Relaxed structures from a DFT study of a free-standing (111) film of 6 cation layers cut from polar orthorhombic (Pca21) Hf0.5Zr0.5O2; polar axis c, Hf and Zr in alternate planes, bare

They can include metastable forms, forms that only their symmetry keeps from distorting, and reference structures, such as a clean host or a free molecule. Many lattices were held, and may come from another functional. Learned potentials proposed many of the starting structures, and made any amorphous part.

A film (12 Hf, 48 O and 12 Zr atoms), relaxed in r2SCAN+rVV10:
72
Lattice="7.1419 0 0 3.5415 6.3552 0 0 0 30.9" pbc="T T F"
O 1.021 0.046 7.002
O 8.662 5.774 7.131
O 3.556 2.467 7.223
O 6.884 2.59 7.656
Zr 3.452 4.991 7.923
Hf 5.137 1.387 8.019
Zr 1.787 1.637 7.969
Hf 7.234 4.613 8.243
O 3.365 0.283 8.718
O 9.007 3.724 8.781
O 5.195 4.443 8.796
O 6.49 0.154 9.175
O 4.689 2.062 9.898
O 1.561 1.479 10.015
O 7.226 4.601 10.311
Zr 3.484 0.496 10.874
Zr 5.344 3.72 10.931
O 3.369 4.524 10.927
Hf 8.833 3.374 11.016
Hf 7.177 0.291 11.137
O 6.954 2.32 11.626
O 5.422 5.793 11.689
O 5.204 0.143 11.795
O 2.936 2.1 12.091
O 8.261 4.081 12.868
O 5.127 3.514 12.98
O 7.232 0.259 13.284
Zr 7.041 2.509 13.812
O 3.381 0.172 13.892
Zr 8.918 5.73 13.909
Hf 5.229 5.405 13.996
Hf 3.591 2.299 14.092
O 5.432 1.462 14.649
O 3.368 4.322 14.607
O 1.616 2.141 14.739
O 6.501 4.11 15.047
O 4.671 6.086 15.848
O 8.696 5.535 15.95
O 3.641 2.263 16.242
Zr 3.449 4.524 16.806
Zr 1.793 1.389 16.875
O 6.939 2.179 16.859
Hf 5.247 1.064 16.951
Hf 7.152 4.308 17.03
O 6.917 6.327 17.549
O 8.977 3.466 17.595
O 5.185 4.132 17.688
O 10.05 6.134 18.03
O 4.667 1.718 18.806
O 1.589 1.178 18.923
O 7.21 4.31 19.193
Zr 3.461 0.157 19.732
Zr 5.358 3.384 19.794
O 3.349 4.194 19.78
Hf 8.787 3.09 19.938
Hf 3.572 6.347 20.03
O 6.924 2.009 20.487
O 5.393 5.464 20.576
O 8.738 6.138 20.69
O 2.921 1.771 20.981
O 5.066 3.184 21.801
O 8.251 3.758 21.777
O 3.622 6.342 22.182
Zr 8.894 5.512 22.731
Zr 7.01 2.252 22.848
Hf 5.174 4.953 22.786
O 6.864 6.179 22.762
Hf 3.438 1.994 22.929
O 5.282 1.164 23.51
O 3.308 4.144 23.47
O 1.611 1.773 23.677
O 6.4 3.814 23.898

A film (12 Hf, 48 O and 12 Zr atoms), relaxed in r2SCAN+rVV10:
72
Lattice="7.1419 0 0 3.5415 6.3552 0 0 0 31" pbc="T T F"
O 8.787 5.243 7
O 4.71 6.3 7.178
O 3.543 2.588 7.296
O 7.077 2.568 7.666
Zr 3.373 4.992 7.94
Zr 1.847 1.61 8.027
Hf 5.177 1.906 8.302
Hf 7.35 4.594 8.287
O 3.58 0.332 8.7
O 5.288 4.07 8.731
O 9.049 3.702 9.013
O 6.386 0.244 9.182
O 1.598 1.4 10.067
O 4.583 2.152 10.17
O 7.223 4.675 10.391
Zr 3.505 0.474 10.914
O 3.4 4.58 10.992
Hf 8.862 3.359 11.111
Zr 5.393 3.812 11.08
Hf 7.155 0.308 11.181
O 6.972 2.357 11.659
O 5.428 5.83 11.797
O 5.206 0.185 11.893
O 2.883 2.094 12.211
O 8.249 4.119 12.947
O 5.138 3.528 13.078
O 7.239 0.297 13.351
Zr 7.055 2.529 13.892
O 3.386 0.192 14.02
Zr 8.928 5.76 13.994
Hf 5.23 5.439 14.101
Hf 3.589 2.312 14.181
O 5.444 1.486 14.739
O 3.371 4.347 14.683
O 1.612 2.177 14.846
O 6.494 4.122 15.141
O 4.659 6.117 15.938
O 8.701 5.553 16.04
O 3.645 2.288 16.332
Zr 3.447 4.544 16.893
Hf 5.248 1.083 17.044
Zr 1.797 1.415 16.976
O 6.938 2.201 16.97
Hf 7.151 4.326 17.122
O 6.915 6.348 17.638
O 8.98 3.487 17.69
O 5.181 4.162 17.783
O 10.045 6.149 18.127
O 4.662 1.739 18.899
O 1.589 1.198 19.02
O 7.21 4.332 19.288
Zr 3.46 0.177 19.826
Zr 5.357 3.404 19.889
O 3.346 4.214 19.885
Hf 8.784 3.11 20.038
Hf 0.028 0.011 20.127
O 6.921 2.029 20.581
O 5.393 5.485 20.673
O 8.735 6.161 20.788
O 2.917 1.789 21.08
O 5.066 3.204 21.898
O 8.245 3.779 21.875
O 0.079 0.008 22.28
Zr 8.893 5.533 22.829
Zr 7.007 2.274 22.947
Hf 5.171 4.973 22.883
O 6.862 6.198 22.866
Hf 3.435 2.013 23.027
O 5.28 1.183 23.608
O 3.305 4.165 23.565
O 1.609 1.796 23.776
O 6.392 3.832 24

A film (12 Hf, 48 O and 12 Zr atoms), relaxed in r2SCAN+rVV10:
72
Lattice="7.1419 0 0 3.5415 6.3552 0 0 0 31" pbc="T T F"
O 4.534 6.15 6.99
O 3.832 2.744 7.251
O 8.67 5.694 7.334
O 6.79 2.571 7.703
Zr 3.468 4.673 7.916
Hf 5.027 1.368 8.093
Zr 1.271 1.317 8.232
Hf 7.214 4.583 8.347
O 3.274 0.305 8.756
O 8.939 3.544 8.854
O 5.193 4.479 8.996
O 6.756 0.299 9.143
O 4.694 2.015 9.984
O 1.573 1.421 10.26
O 7.255 4.622 10.408
Zr 3.462 0.484 10.965
Zr 5.339 3.706 11.033
O 3.334 4.532 10.962
Hf 8.828 3.353 11.119
Hf 7.168 0.26 11.247
O 6.921 2.326 11.715
O 5.416 5.75 11.819
O 5.199 0.131 11.874
O 2.981 2.117 12.194
O 8.262 4.072 12.969
O 5.115 3.516 13.097
O 7.224 0.26 13.383
Zr 7.03 2.511 13.911
O 3.377 0.172 13.992
Zr 8.905 5.73 14.012
Hf 5.224 5.402 14.102
Hf 3.587 2.302 14.199
O 3.357 4.326 14.714
O 5.427 1.46 14.754
O 1.607 2.138 14.838
O 6.5 4.111 15.151
O 4.664 6.087 15.955
O 8.687 5.537 16.055
O 3.632 2.263 16.35
Zr 3.44 4.526 16.911
Zr 1.783 1.39 16.981
O 6.93 2.18 16.968
Hf 5.238 1.065 17.059
Hf 7.143 4.309 17.138
O 8.968 3.468 17.701
O 6.908 6.327 17.658
O 5.175 4.132 17.795
O 10.039 6.133 18.138
O 4.657 1.718 18.915
O 1.58 1.179 19.03
O 7.2 4.31 19.303
Zr 3.451 0.158 19.841
Zr 5.348 3.384 19.902
O 3.339 4.194 19.89
Hf 8.777 3.09 20.047
Hf 3.561 6.347 20.139
O 6.914 2.009 20.596
O 5.383 5.465 20.686
O 8.728 6.139 20.8
O 2.91 1.771 21.091
O 5.057 3.185 21.91
O 8.24 3.758 21.886
O 3.611 6.341 22.292
Zr 8.884 5.511 22.842
Hf 5.163 4.953 22.897
O 6.854 6.178 22.876
Hf 3.426 1.993 23.039
Zr 6.998 2.253 22.956
O 5.271 1.164 23.618
O 3.298 4.144 23.58
O 1.599 1.773 23.785
O 6.388 3.813 24.01
